Relaxed point defects in AlSbSe3 (Cmc21)

Each is one defect in a periodic cell, named by the atoms that it adds and removes. Nearby atoms may have rearranged, and its site needn't be the most stable one. Unless it was free, the lattice is the bulk crystal's, which may come from another functional.

One Se vacancy (Al10Sb10Se29, charge +2), loosely relaxed in r2SCAN+rVV10:
49
Lattice="7.9392 0 -6.3373 5.9544 10.96 0 3.9696 0 12.6745" pbc="T T T"
Sb 11.896 7.485 -5.75
Se 7.953 1.775 -4.226
Se 9.893 6.378 -4.097
Se 11.81 9.661 -4.134
Al 9.879 8.531 -3.08
Sb 9.89 3.32 -2.977
Sb 5.984 3.326 -2.932
Se 10.115 1.233 -1.299
Se 5.799 1.284 -1.21
Se 4.048 4.649 -1.079
Se 11.877 4.591 -1.033
Se 9.855 9.071 -0.782
Se 13.89 9.42 -0.717
Al 7.998 0.92 -0.126
Al 3.917 2.497 -0.102
Sb 7.888 7.584 0.423
Sb 11.838 7.518 0.559
Se 7.853 1.832 2.022
Se 3.95 2.098 2.224
Se 9.991 6.384 2.185
Se 7.961 9.596 2.156
Se 13.862 6.398 2.262
Se 11.878 9.597 2.266
Se 5.921 6.599 2.525
Sb 9.93 3.119 3.175
Al 9.913 8.514 3.257
Al 13.883 8.539 3.277
Al 5.912 8.842 3.318
Sb 6.002 3.835 3.737
Se 9.921 1.322 5.169
Se 6.059 1.476 5.199
Se 11.867 4.597 5.263
Se 8.058 4.712 5.27
Se 9.91 9.078 5.533
Se 13.914 9.071 5.562
Al 4.038 2.385 6.223
Al 11.907 2.402 6.165
Al 8.038 2.534 6.202
Sb 11.94 7.538 6.73
Sb 7.967 7.507 6.858
Se 4.074 1.823 8.494
Se 8.044 2.058 8.521
Se 9.83 6.372 8.502
Se 11.872 9.554 8.534
Se 7.927 9.59 8.594
Al 9.906 8.51 9.584
Sb 5.917 3.724 10
Se 5.971 1.422 11.508
Se 9.912 9.091 11.866

One Se vacancy (Al10Sb10Se29, charge -2), loosely relaxed in r2SCAN+rVV10:
49
Lattice="7.9392 0 -6.3373 5.9544 10.96 0 3.9696 0 12.6745" pbc="T T T"
Sb 11.827 7.483 -6.045
Se 9.898 6.314 -4.259
Se 11.853 9.539 -4.289
Se 7.836 1.772 -4.146
Al 9.883 8.464 -3.263
Sb 9.608 3.259 -2.99
Sb 7.128 4.667 -1.276
Se 11.816 4.718 -1.072
Se 9.783 1.51 -0.965
Se 4.444 4.526 -0.983
Se 9.834 8.873 -0.982
Se 13.822 8.986 -0.95
Se 5.938 1.003 -0.818
Al 4.154 2.303 -0.072
Al 7.646 2.408 0.03
Sb 7.799 7.207 0.327
Sb 11.858 7.454 0.328
Se 9.874 6.272 2.143
Se 13.867 6.335 2.147
Se 5.865 6.366 2.142
Se 11.812 9.522 2.134
Se 7.897 9.624 2.159
Se 3.864 1.973 2.277
Se 7.951 2.003 2.351
Al 9.799 8.461 3.098
Al 13.821 8.493 3.112
Al 5.96 8.553 3.087
Sb 5.899 3.537 3.564
Sb 9.991 3.575 3.622
Se 9.941 1.416 5.262
Se 5.864 1.48 5.297
Se 7.932 4.621 5.308
Se 12.026 4.607 5.387
Se 9.871 8.981 5.388
Se 13.835 9.038 5.384
Al 11.973 2.429 6.306
Al 7.927 2.451 6.313
Al 3.881 2.611 6.294
Sb 7.898 7.445 6.702
Sb 11.813 7.373 6.721
Se 11.855 9.538 8.414
Se 7.866 9.56 8.419
Se 9.857 6.323 8.451
Se 4.067 2.038 8.573
Se 8.201 2.033 8.569
Al 9.871 8.49 9.417
Sb 6.276 3.353 9.724
Se 6.047 1.412 11.566
Se 9.931 8.968 11.71

One Se vacancy (Al10Sb10Se29, charge +1, atomic moments summing to 0.5 μB), relaxed in r2SCAN+rVV10:
49
Lattice="7.9392 0 -6.3373 5.9544 10.96 0 3.9696 0 12.6745" pbc="T T T"
Sb 11.95 7.458 -5.737
Se 7.935 1.816 -4.225
Se 11.844 9.687 -4.164
Se 9.937 6.405 -4.052
Al 9.911 8.581 -3.096
Sb 6.164 3.386 -2.816
Sb 9.614 3.466 -2.744
Se 5.813 1.27 -1.239
Se 10.041 1.275 -1.246
Se 11.844 4.594 -1.096
Se 4.099 4.629 -1.013
Se 9.873 9.088 -0.794
Se 13.914 9.391 -0.741
Al 7.947 0.901 -0.075
Al 3.967 2.474 -0.045
Sb 7.878 7.592 0.43
Sb 11.869 7.497 0.505
Se 7.865 1.792 2.096
Se 7.99 9.619 2.143
Se 3.885 1.992 2.24
Se 10.001 6.401 2.16
Se 13.897 6.37 2.211
Se 11.92 9.572 2.221
Se 5.965 6.599 2.488
Al 9.949 8.529 3.234
Al 13.921 8.507 3.243
Sb 9.896 3.283 3.33
Al 5.934 8.838 3.278
Sb 5.835 3.547 3.514
Se 9.886 1.375 5.206
Se 5.976 1.46 5.22
Se 11.837 4.621 5.218
Se 7.968 4.696 5.199
Se 13.94 9.028 5.528
Se 9.952 9.053 5.509
Al 3.973 2.436 6.244
Al 11.885 2.457 6.172
Al 7.961 2.583 6.227
Sb 11.969 7.515 6.733
Sb 8.003 7.428 6.83
Se 4.057 1.922 8.524
Se 8.036 2.098 8.526
Se 9.867 6.356 8.514
Se 11.895 9.573 8.509
Se 7.957 9.555 8.556
Al 9.94 8.513 9.558
Sb 6.011 3.62 9.942
Se 5.97 1.431 11.552
Se 9.919 9.084 11.842

One Se vacancy (Al10Sb10Se29, charge -1, atomic moments summing to 0.5 μB), relaxed in r2SCAN+rVV10:
49
Lattice="7.9392 0 -6.3373 5.9544 10.96 0 3.9696 0 12.6745" pbc="T T T"
Sb 11.816 7.478 -6.005
Se 11.848 9.538 -4.256
Se 9.889 6.319 -4.239
Se 7.805 1.891 -4.121
Al 9.86 8.475 -3.247
Sb 9.726 3.233 -3.008
Sb 7.064 4.717 -1.229
Se 9.815 1.459 -1.005
Se 4.459 4.533 -0.963
Se 11.849 4.694 -1.042
Se 9.836 8.926 -0.96
Se 13.85 9 -0.932
Se 5.907 0.956 -0.835
Al 4.144 2.293 -0.101
Al 7.658 2.332 -0.057
Sb 7.83 7.396 0.329
Sb 11.877 7.438 0.361
Se 9.867 6.286 2.116
Se 13.855 6.333 2.136
Se 5.88 6.363 2.146
Se 11.829 9.523 2.143
Se 7.896 9.568 2.11
Se 3.868 1.957 2.26
Se 7.961 2.059 2.285
Al 9.841 8.447 3.113
Al 5.933 8.524 3.117
Al 13.827 8.481 3.135
Sb 5.933 3.566 3.58
Sb 9.993 3.596 3.615
Se 9.948 1.434 5.25
Se 5.885 1.455 5.255
Se 7.933 4.606 5.31
Se 12.024 4.642 5.34
Se 9.861 8.996 5.389
Se 13.828 9.027 5.409
Al 7.927 2.42 6.305
Al 11.955 2.487 6.31
Al 3.913 2.567 6.279
Sb 11.809 7.376 6.73
Sb 7.897 7.451 6.713
Se 7.872 9.549 8.442
Se 11.839 9.539 8.427
Se 9.853 6.297 8.482
Se 4.052 1.992 8.567
Se 8.148 1.952 8.56
Al 9.874 8.473 9.435
Sb 6.205 3.287 9.662
Se 6.015 1.425 11.582
Se 9.906 9.008 11.726

One Se vacancy (Al10Sb10Se29, charge -3, atomic moments summing to 0.5 μB), loosely relaxed in r2SCAN+rVV10:
49
Lattice="7.9392 0 -6.3373 5.9544 10.96 0 3.9696 0 12.6745" pbc="T T T"
Sb 11.869 7.375 -6.036
Se 9.914 6.314 -4.253
Se 11.875 9.521 -4.311
Se 7.776 1.99 -4.09
Al 9.904 8.479 -3.284
Sb 9.579 3.459 -2.875
Sb 7.37 4.72 -1.265
Se 9.787 1.509 -1.013
Se 4.18 4.526 -1.009
Se 11.85 4.688 -1.034
Se 9.853 8.88 -0.997
Se 13.835 8.945 -0.968
Se 5.933 1.082 -0.9
Al 4.127 2.328 -0.061
Al 7.675 2.407 0.005
Sb 7.878 7.207 0.308
Sb 11.875 7.435 0.324
Se 5.895 6.337 2.13
Se 13.873 6.324 2.133
Se 11.832 9.53 2.105
Se 9.893 6.298 2.167
Se 7.895 9.687 2.2
Se 3.918 1.918 2.262
Se 7.934 1.941 2.329
Al 5.975 8.541 3.059
Al 9.801 8.502 3.081
Al 13.832 8.488 3.095
Sb 5.839 3.423 3.505
Sb 9.962 3.519 3.599
Se 9.924 1.437 5.312
Se 5.864 1.456 5.323
Se 7.925 4.627 5.314
Se 11.975 4.638 5.331
Se 9.884 8.968 5.384
Se 13.859 8.985 5.37
Al 11.962 2.493 6.341
Al 3.855 2.563 6.313
Al 7.902 2.489 6.354
Sb 7.913 7.386 6.704
Sb 11.823 7.375 6.691
Se 7.88 9.538 8.407
Se 11.86 9.533 8.402
Se 9.876 6.294 8.451
Se 4.003 1.984 8.579
Se 8.153 2.038 8.605
Al 9.881 8.465 9.406
Sb 6.262 3.407 9.827
Se 5.991 1.408 11.606
Se 9.941 8.915 11.693

One Al vacancy (Al9Sb10Se30, charge -3), loosely relaxed in r2SCAN+rVV10:
49
Lattice="7.9392 0 -6.3373 5.9544 10.96 0 3.9696 0 12.6745" pbc="T T T"
Sb 11.886 7.386 -5.934
Se 7.983 2.15 -4.256
Se 9.908 6.362 -4.165
Se 11.878 9.573 -4.226
Al 9.876 8.542 -3.225
Sb 6.04 3.3 -2.946
Sb 9.814 3.366 -2.853
Se 2.084 1.4 -0.995
Se 5.995 1.392 -1.039
Se 9.93 1.43 -0.956
Se 7.971 4.636 -1.007
Se 4.033 4.646 -0.864
Se 11.987 4.676 -0.896
Se 9.91 9.008 -0.926
Se 13.884 9.019 -0.928
Al 3.973 2.424 -0.019
Al 7.917 2.502 0.008
Sb 11.897 7.415 0.393
Sb 7.929 7.463 0.358
Se 9.904 6.385 2.147
Se 7.899 9.582 2.094
Se 11.884 9.59 2.097
Se 5.953 6.361 2.179
Se 13.905 6.388 2.151
Se 3.997 1.867 2.278
Se 7.925 1.955 2.267
Al 5.923 8.532 3.129
Al 9.907 8.543 3.113
Al 13.883 8.551 3.109
Sb 5.958 3.437 3.585
Sb 10.062 3.476 3.805
Se 5.886 1.423 5.344
Se 9.851 1.362 5.295
Se 11.954 4.77 5.313
Se 7.946 4.598 5.41
Se 9.937 9.014 5.394
Se 13.87 8.966 5.404
Al 7.988 2.38 6.31
Al 3.96 2.542 6.428
Sb 11.88 7.351 6.63
Sb 7.924 7.434 6.734
Se 7.93 9.585 8.427
Se 11.878 9.578 8.437
Se 9.889 6.355 8.488
Se 7.972 1.868 8.589
Se 4.03 1.927 8.688
Al 9.932 8.523 9.448
Sb 5.944 3.498 10.169
Se 9.895 9.004 11.735

One Al vacancy (Al9Sb10Se30, charge -2, atomic moments summing to 0.7 μB), relaxed in r2SCAN+rVV10:
49
Lattice="7.9392 0 -6.3373 5.9544 10.96 0 3.9696 0 12.6745" pbc="T T T"
Sb 11.887 7.403 -5.928
Se 7.972 2.217 -4.271
Se 9.91 6.36 -4.169
Se 11.875 9.574 -4.234
Al 9.879 8.537 -3.22
Sb 6.046 3.344 -2.91
Sb 9.824 3.393 -2.844
Se 2.087 1.379 -0.966
Se 6.009 1.395 -1.041
Se 9.932 1.43 -0.971
Se 7.953 4.643 -1.021
Se 3.988 4.641 -0.896
Se 12 4.668 -0.901
Se 9.917 9.019 -0.925
Se 13.888 9.019 -0.925
Al 3.987 2.414 -0.019
Al 7.932 2.503 -0.001
Sb 11.895 7.415 0.393
Sb 7.929 7.477 0.353
Se 9.903 6.363 2.133
Se 13.906 6.357 2.147
Se 7.906 9.577 2.097
Se 11.886 9.571 2.107
Se 5.95 6.361 2.167
Se 4.009 1.884 2.283
Se 7.952 1.973 2.27
Al 5.927 8.529 3.13
Al 9.908 8.516 3.113
Al 13.88 8.522 3.115
Sb 5.954 3.451 3.589
Sb 10.048 3.437 3.81
Se 9.846 1.34 5.315
Se 5.89 1.419 5.34
Se 11.951 4.804 5.254
Se 7.991 4.595 5.386
Se 9.943 9.001 5.399
Se 13.859 8.969 5.411
Al 7.976 2.379 6.305
Al 3.961 2.527 6.417
Sb 7.917 7.434 6.733
Sb 11.88 7.381 6.655
Se 7.925 9.569 8.434
Se 11.872 9.571 8.422
Se 9.894 6.339 8.482
Se 7.933 1.933 8.613
Se 4.037 1.922 8.692
Al 9.924 8.505 9.452
Sb 5.931 3.468 10.21
Se 9.889 9.01 11.735

One Sb vacancy (Al10Sb9Se30, charge -3), relaxed in r2SCAN+rVV10:
49
Lattice="7.9392 0 -6.3373 5.9544 10.96 0 3.9696 0 12.6745" pbc="T T T"
Sb 11.676 7.492 -5.984
Se 9.829 6.28 -4.156
Se 11.827 9.49 -4.165
Se 7.951 2.064 -4.092
Al 9.754 8.45 -3.204
Sb 5.91 3.639 -2.85
Sb 9.931 3.719 -2.783
Se 5.933 1.446 -1.092
Se 9.914 1.428 -1.072
Se 3.981 4.649 -1.001
Se 11.963 4.631 -0.992
Se 7.961 4.654 -0.988
Se 9.941 8.964 -0.883
Se 13.925 9.018 -0.903
Al 7.933 2.451 -0.071
Al 3.971 2.47 -0.048
Sb 7.871 7.486 0.4
Sb 11.954 7.485 0.398
Se 9.931 6.303 2.132
Se 7.948 1.949 2.219
Se 3.957 2.004 2.239
Se 5.975 6.292 2.197
Se 13.928 6.263 2.167
Se 7.907 9.509 2.183
Se 11.926 9.484 2.192
Al 5.893 8.438 3.177
Al 9.913 8.42 3.224
Al 13.978 8.393 3.208
Sb 5.973 3.501 3.525
Sb 9.944 3.551 3.575
Se 5.938 1.388 5.268
Se 9.933 1.394 5.26
Se 7.96 4.597 5.334
Se 11.902 4.67 5.336
Se 10.163 8.78 5.481
Se 13.757 8.86 5.458
Al 7.945 2.43 6.29
Al 3.945 2.452 6.291
Al 11.908 2.499 6.294
Sb 8.215 7.464 6.698
Se 10.021 6.294 8.45
Se 7.998 9.478 8.481
Se 3.989 1.994 8.584
Se 7.966 2.016 8.58
Se 11.911 9.756 8.696
Al 10.089 8.453 9.438
Sb 5.903 3.623 9.937
Se 5.938 1.436 11.646
Se 9.856 8.928 11.763

One Sb vacancy (Al10Sb9Se30, charge -2, atomic moments summing to 0.7 μB), relaxed in r2SCAN+rVV10:
49
Lattice="7.9392 0 -6.3373 5.9544 10.96 0 3.9696 0 12.6745" pbc="T T T"
Sb 11.685 7.47 -5.939
Se 9.801 6.322 -4.21
Se 11.827 9.515 -4.16
Se 7.939 2.04 -4.088
Al 9.755 8.484 -3.211
Sb 5.915 3.608 -2.856
Sb 9.927 3.688 -2.791
Se 5.924 1.46 -1.09
Se 9.913 1.451 -1.083
Se 3.977 4.687 -1.013
Se 7.957 4.666 -1.008
Se 11.944 4.651 -1.027
Se 9.935 8.939 -0.873
Se 13.967 8.958 -0.887
Al 7.929 2.473 -0.068
Al 3.964 2.51 -0.049
Sb 7.892 7.46 0.419
Sb 11.965 7.46 0.39
Se 9.931 6.297 2.129
Se 7.941 1.943 2.215
Se 3.959 2.003 2.235
Se 5.915 6.297 2.168
Se 7.92 9.495 2.2
Se 11.946 9.469 2.181
Al 5.889 8.443 3.176
Al 9.936 8.418 3.225
Al 13.98 8.373 3.194
Sb 5.973 3.487 3.517
Sb 9.938 3.553 3.577
Se 5.936 1.405 5.276
Se 9.911 1.407 5.271
Se 7.945 4.642 5.322
Se 11.887 4.676 5.334
Se 10.218 8.734 5.494
Se 13.68 8.702 5.467
Al 3.944 2.483 6.29
Al 7.935 2.475 6.293
Al 11.889 2.509 6.297
Sb 8.253 7.436 6.749
Se 6.041 6.252 8.44
Se 10.115 6.323 8.442
Se 8.003 9.477 8.505
Se 3.98 2.009 8.583
Se 7.95 2.025 8.578
Se 11.902 9.801 8.731
Al 10.095 8.477 9.458
Sb 5.893 3.62 9.935
Se 5.934 1.461 11.648
Se 9.841 8.902 11.791

One interstitial Se atom (Al10Sb10Se31, charge -2), loosely relaxed in r2SCAN+rVV10:
51
Lattice="7.9392 0 -6.3373 5.9544 10.96 0 3.9696 0 12.6745" pbc="T T T"
Sb 11.885 7.41 -5.936
Se 9.827 6.319 -4.286
Se 11.834 9.5 -4.176
Se 7.961 1.872 -4.094
Al 9.887 8.397 -3.139
Sb 9.985 3.399 -2.999
Sb 5.911 3.433 -2.823
Se 7.788 4.702 -1.324
Se 9.961 1.429 -1.206
Se 3.939 4.582 -1.064
Se 6.068 1.502 -0.994
Se 6.051 8.838 -0.862
Se 9.903 8.946 -0.865
Se 13.731 8.954 -0.814
Al 4.022 2.424 -0.076
Al 8.276 2.757 0.045
Sb 8.012 7.385 0.609
Sb 11.72 7.362 0.698
Se 10.035 4.303 0.946
Se 8.023 1.57 2.114
Se 7.802 9.672 2.144
Se 11.911 9.668 2.149
Se 4.041 1.894 2.201
Se 5.927 6.373 2.224
Se 13.902 6.372 2.215
Se 9.887 6.747 2.787
Al 5.889 8.53 3.226
Al 13.855 8.539 3.193
Sb 9.964 2.994 3.314
Al 9.861 8.991 3.358
Sb 6.171 3.491 3.596
Se 4.245 4.712 4.974
Se 5.891 1.484 5.304
Se 11.962 4.481 5.31
Se 8.064 4.477 5.38
Se 9.946 1.061 5.49
Se 13.869 9.029 5.473
Se 9.859 9.376 5.661
Al 7.986 2.282 6.319
Al 11.857 2.339 6.274
Al 3.774 2.729 6.35
Sb 7.877 7.508 6.691
Sb 11.821 7.477 6.66
Se 9.891 6.276 8.416
Se 4.09 1.613 8.514
Se 7.94 9.488 8.546
Se 11.876 9.457 8.513
Se 7.903 1.688 8.587
Al 9.925 8.355 9.521
Sb 5.922 3.294 9.853
Se 5.981 1.31 11.627

One interstitial Se atom (Al10Sb10Se31, charge -1, atomic moments summing to 0.7 μB), loosely relaxed in r2SCAN+rVV10:
51
Lattice="7.9392 0 -6.3373 5.9544 10.96 0 3.9696 0 12.6745" pbc="T T T"
Sb 11.886 7.42 -5.934
Se 9.823 6.307 -4.292
Se 11.826 9.5 -4.184
Se 7.974 1.916 -4.101
Al 9.88 8.387 -3.143
Sb 9.999 3.418 -2.943
Sb 5.945 3.472 -2.787
Se 9.946 1.429 -1.161
Se 7.821 4.711 -1.236
Se 3.9 4.577 -1.078
Se 2.035 1.306 -1.047
Se 6.082 1.513 -0.968
Se 6.031 8.862 -0.874
Se 9.894 8.966 -0.873
Se 13.729 8.977 -0.81
Al 4.028 2.427 -0.064
Al 8.253 2.735 0.085
Sb 7.996 7.429 0.607
Sb 11.715 7.392 0.68
Se 10.08 4.292 1.011
Se 7.788 9.691 2.148
Se 11.902 9.671 2.148
Se 8.027 1.561 2.17
Se 4.017 1.896 2.219
Se 5.92 6.377 2.232
Se 13.884 6.368 2.198
Se 9.872 6.75 2.768
Al 5.881 8.533 3.229
Al 13.845 8.525 3.192
Sb 9.986 2.961 3.345
Al 9.848 8.992 3.349
Sb 6.136 3.462 3.563
Se 4.261 4.68 5.025
Se 11.867 4.453 5.196
Se 5.89 1.468 5.311
Se 8.146 4.439 5.259
Se 9.961 1.084 5.436
Se 13.87 9.035 5.471
Se 9.848 9.375 5.654
Al 7.986 2.289 6.297
Al 11.894 2.343 6.263
Al 3.807 2.672 6.383
Sb 11.819 7.495 6.642
Sb 7.867 7.519 6.672
Se 9.887 6.274 8.402
Se 4.077 1.55 8.544
Se 11.873 9.447 8.492
Se 7.922 9.476 8.524
Se 7.954 1.735 8.577
Al 9.915 8.352 9.513
Sb 5.942 3.281 9.834

One interstitial Al atom (Al11Sb10Se30, charge +3), relaxed in r2SCAN+rVV10:
51
Lattice="7.9392 0 -6.3373 5.9544 10.96 0 3.9696 0 12.6745" pbc="T T T"
Sb 11.791 7.459 -6.04
Se 11.982 9.487 -4.27
Se 9.992 6.371 -4.248
Se 7.955 1.645 -4.005
Al 9.935 8.552 -3.303
Sb 9.956 3.17 -2.945
Sb 5.833 3.341 -2.843
Se 4.002 4.554 -1.074
Se 2.022 1.321 -1.019
Se 9.913 1.278 -1.043
Se 5.94 1.366 -1.036
Se 7.945 4.74 -1.006
Se 10.006 9.219 -1.028
Se 13.899 8.989 -0.948
Se 11.754 4.514 -0.785
Al 7.953 2.47 -0.211
Al 3.966 2.443 0.013
Sb 7.935 8.011 -0.014
Sb 12.062 7.454 0.336
Al 7.944 5.136 1.369
Se 7.922 2.785 2.108
Se 13.88 6.34 2.12
Se 11.861 9.48 2.118
Se 5.914 6.145 2.244
Se 9.979 6.149 2.224
Se 7.944 9.556 2.151
Se 4.054 1.887 2.304
Al 5.998 8.385 3.11
Al 9.892 8.383 3.124
Al 13.9 8.499 3.123
Sb 10.106 3.529 3.866
Sb 5.805 3.66 4.009
Se 5.911 1.309 5.409
Se 9.877 1.294 5.377
Se 9.917 9.009 5.38
Se 13.92 9.03 5.419
Se 7.942 4.546 5.595
Se 12.041 4.474 5.578
Al 11.923 2.233 6.406
Al 7.908 2.315 6.421
Al 3.915 2.315 6.475
Sb 11.854 7.473 6.715
Sb 7.999 7.469 6.766
Se 11.932 9.623 8.336
Se 7.879 9.631 8.411
Se 9.95 6.456 8.564
Se 7.937 1.75 8.715
Se 3.907 1.794 8.762
Al 9.929 8.682 9.393
Sb 5.934 3.37 9.943
Se 9.888 9.317 11.666

One interstitial Al atom (Al11Sb10Se30, charge +2, atomic moments summing to 0.5 μB), relaxed in r2SCAN+rVV10:
51
Lattice="7.9392 0 -6.3373 5.9544 10.96 0 3.9696 0 12.6745" pbc="T T T"
Sb 11.827 7.48 -6.008
Se 12.015 9.498 -4.267
Se 10.025 6.408 -4.183
Se 7.944 1.639 -3.996
Al 9.965 8.598 -3.249
Sb 9.954 3.154 -2.935
Sb 5.832 3.347 -2.834
Se 9.924 1.248 -1.034
Se 2.003 1.321 -1.015
Se 5.929 1.347 -1.044
Se 4 4.541 -1.049
Se 7.943 4.647 -1.033
Se 13.896 8.971 -0.955
Se 10.048 9.28 -0.988
Se 11.748 4.509 -0.797
Sb 7.937 7.812 -0.514
Al 7.954 2.413 -0.19
Al 3.958 2.421 0.015
Sb 12.052 7.492 0.332
Al 7.95 5.236 1.329
Se 7.927 2.846 2.103
Se 13.887 6.335 2.117
Se 7.954 9.526 2.126
Se 11.863 9.47 2.147
Se 15.804 9.639 2.067
Se 4.056 1.868 2.303
Se 5.908 6.128 2.281
Se 9.998 6.118 2.253
Al 6.082 8.409 3.072
Al 9.818 8.388 3.086
Al 13.902 8.483 3.132
Sb 10.069 3.566 3.886
Sb 5.8 3.656 3.987
Se 5.899 1.293 5.425
Se 9.857 1.292 5.395
Se 9.951 8.967 5.373
Se 13.93 9.007 5.431
Se 7.915 4.544 5.612
Se 12.025 4.476 5.61
Al 11.902 2.227 6.415
Al 7.887 2.307 6.427
Al 3.911 2.316 6.474
Sb 8.013 7.493 6.766
Sb 11.867 7.474 6.77
Se 11.95 9.647 8.356
Se 9.944 6.498 8.614
Se 7.914 1.762 8.726
Se 3.886 1.827 8.767
Al 9.931 8.735 9.43
Sb 5.916 3.385 9.96
Se 9.869 9.366 11.693

One interstitial Sb atom (Al10Sb11Se30, charge +3), loosely relaxed in r2SCAN+rVV10:
51
Lattice="7.9392 0 -6.3373 5.9544 10.96 0 3.9696 0 12.6745" pbc="T T T"
Sb 11.82 7.538 -6.11
Se 11.907 9.669 -4.404
Se 10.004 6.426 -4.33
Se 7.943 1.77 -3.944
Al 9.922 8.623 -3.418
Sb 5.893 3.285 -2.763
Sb 9.949 3.354 -2.695
Se 9.967 9.311 -1.147
Se 9.897 1.31 -0.973
Se 3.944 4.643 -1.007
Se 13.947 9.227 -0.991
Se 5.874 1.38 -0.884
Se 1.982 1.453 -0.929
Se 11.938 4.44 -0.851
Se 7.949 4.532 -0.423
Sb 7.97 8.014 -0.09
Al 3.916 2.546 0.102
Sb 12.08 7.635 0.122
Al 7.921 2.209 0.199
Se 13.849 6.373 1.927
Se 11.916 9.601 1.958
Se 7.956 9.685 1.991
Sb 7.981 5.096 2.123
Se 10.198 6.42 2.187
Se 3.885 1.943 2.4
Se 5.746 6.443 2.365
Se 7.915 1.488 2.451
Al 13.909 8.51 2.966
Al 9.94 8.62 3.033
Al 5.951 8.713 3.047
Sb 9.906 3 3.568
Sb 5.951 3.34 3.899
Se 13.909 9.023 5.26
Se 9.931 9.085 5.315
Se 11.799 4.502 5.387
Se 5.948 1.225 5.514
Se 9.923 1.199 5.497
Se 7.986 4.438 5.486
Al 3.939 2.277 6.494
Al 7.957 2.306 6.491
Al 11.883 2.384 6.461
Sb 11.887 7.462 6.546
Sb 8.022 7.43 6.608
Se 11.905 9.6 8.205
Se 7.929 9.562 8.262
Se 9.942 6.384 8.373
Se 4.023 1.664 8.767
Se 7.967 1.826 8.806
Al 9.944 8.593 9.268
Sb 5.852 3.563 10.084
Se 9.929 9.29 11.53

One interstitial Sb atom (Al10Sb11Se30, charge +2, atomic moments summing to 0.6 μB), loosely relaxed in r2SCAN+rVV10:
51
Lattice="7.9392 0 -6.3373 5.9544 10.96 0 3.9696 0 12.6745" pbc="T T T"
Sb 11.824 7.402 -5.912
Se 11.876 9.691 -4.38
Se 9.872 6.45 -4.252
Se 7.964 1.768 -3.966
Al 9.896 8.681 -3.373
Sb 5.93 3.288 -2.792
Sb 10.018 3.35 -2.712
Se 9.974 9.312 -1.09
Se 9.945 1.304 -1
Se 1.99 1.433 -0.954
Se 3.979 4.631 -0.977
Se 5.904 1.373 -0.928
Se 11.984 4.435 -0.889
Se 13.908 9.268 -0.931
Se 8.016 4.502 -0.696
Sb 7.947 7.93 -0.127
Al 7.959 2.252 0.123
Al 3.943 2.513 0.082
Sb 12.074 7.589 0.205
Sb 7.869 5.396 1.846
Se 13.893 6.36 1.929
Se 7.932 9.547 2.009
Se 11.934 9.591 2.015
Se 7.944 1.554 2.387
Se 3.958 1.881 2.359
Se 10.339 6.311 2.353
Se 5.457 6.421 2.721
Al 13.919 8.483 3.013
Al 9.965 8.553 3.046
Al 5.873 8.696 3.12
Sb 9.862 3.164 3.556
Sb 6.032 3.347 3.775
Se 13.966 8.939 5.312
Se 9.92 9.137 5.309
Se 5.982 1.232 5.446
Se 9.923 1.237 5.416
Se 8 4.45 5.438
Se 11.833 4.503 5.412
Al 11.881 2.36 6.433
Al 3.989 2.289 6.459
Al 7.967 2.306 6.452
Sb 8.002 7.508 6.57
Sb 11.871 7.488 6.567
Se 11.859 9.621 8.244
Se 7.916 9.577 8.296
Se 9.907 6.387 8.371
Se 4.017 1.739 8.741
Se 7.959 1.834 8.764
Al 9.913 8.572 9.304
Sb 5.853 3.538 10.059
Se 9.864 9.218 11.58

Se in place of one Al atom (Al9Sb10Se31, charge +1), relaxed in r2SCAN+rVV10:
50
Lattice="7.9392 0 -6.3373 5.9544 10.96 0 3.9696 0 12.6745" pbc="T T T"
Sb 11.909 7.559 -5.964
Se 9.919 6.361 -4.211
Se 11.874 9.584 -4.195
Se 8.056 1.835 -3.97
Al 9.906 8.495 -3.175
Sb 5.968 3.662 -2.759
Sb 10.031 3.638 -2.732
Se 2.399 1.211 -1.222
Se 6.103 1.445 -1.156
Se 9.936 1.464 -1.06
Se 4.083 4.612 -1.043
Se 7.997 4.72 -1.045
Se 11.926 4.649 -0.949
Se 9.926 9.072 -0.902
Se 13.871 9.087 -0.875
Al 4.146 2.434 -0.071
Al 7.986 2.546 -0.073
Sb 7.931 7.531 0.429
Sb 11.876 7.516 0.447
Se 3.993 1.965 2.217
Se 7.907 1.985 2.205
Se 5.928 6.391 2.152
Se 9.897 6.388 2.2
Se 13.839 6.383 2.242
Se 7.901 9.604 2.16
Se 11.855 9.612 2.152
Al 5.93 8.528 3.184
Al 9.887 8.544 3.185
Al 13.843 8.557 3.191
Sb 5.944 3.514 3.539
Sb 9.876 3.353 3.619
Se 9.525 1.212 5.113
Se 5.835 1.411 5.242
Se 7.95 4.618 5.313
Se 9.879 9.065 5.478
Se 13.831 9.105 5.477
Se 11.946 4.228 5.667
Al 7.809 2.448 6.258
Se 11.987 1.991 6.405
Al 3.948 2.464 6.365
Sb 11.862 7.502 6.688
Sb 7.862 7.503 6.757
Se 11.881 9.538 8.426
Se 9.9 6.382 8.503
Se 7.883 9.587 8.485
Se 4.001 1.829 8.635
Se 7.999 1.969 8.553
Al 9.884 8.537 9.502
Sb 6.018 3.324 9.872
Se 9.922 9.125 11.772
